Relaxed structures: Fm-3m Pd(100) on P4/mmm FePd(001)

1 cell of Pd(100) on 1 of FePd(001), with [01-1] along [100]; the film is strained by −2.0% and −2.0% in the plane and +3.0% along its normal. The learned potential PET-MAD placed the film on the substrate, for up to three pairs of terminations. DFT then relaxed up to 6 Å on each side of the interface, with the rest of the substrate held and the rest of the film rigid, and the same atoms of each slab alone.

The interface (Fe4Pd10), relaxed in r2SCAN+rVV10:
14
Lattice="2.6999 0 0 0 2.6999 0 0 0 38.4" pbc="T T F"
Pd 1.35 1.35 6.822
Fe 0 0 8.683
Pd 1.35 1.35 10.543
Fe 0 0 12.404
Pd 1.35 1.35 14.265
Fe 0 0 16.103
Pd 1.35 1.35 17.947
Fe 2.7 0 19.794
Pd 1.348 1.35 21.597
Pd 2.696 2.699 23.629
Pd 1.344 1.348 25.643
Pd 2.693 2.697 27.643
Pd 1.338 1.341 29.639
Pd 2.688 2.692 31.625

The strained slab of Fm-3m Pd(100) alone (Pd6), relaxed in r2SCAN+rVV10:
6
Lattice="2.6999 0 0 0 2.6999 0 0 0 23.04" pbc="T T F"
Pd 1.34 1.345 6.545
Pd 2.687 2.695 8.527
Pd 1.337 1.346 10.523
Pd 2.688 2.695 12.512
Pd 1.334 1.339 14.508
Pd 2.684 2.69 16.495
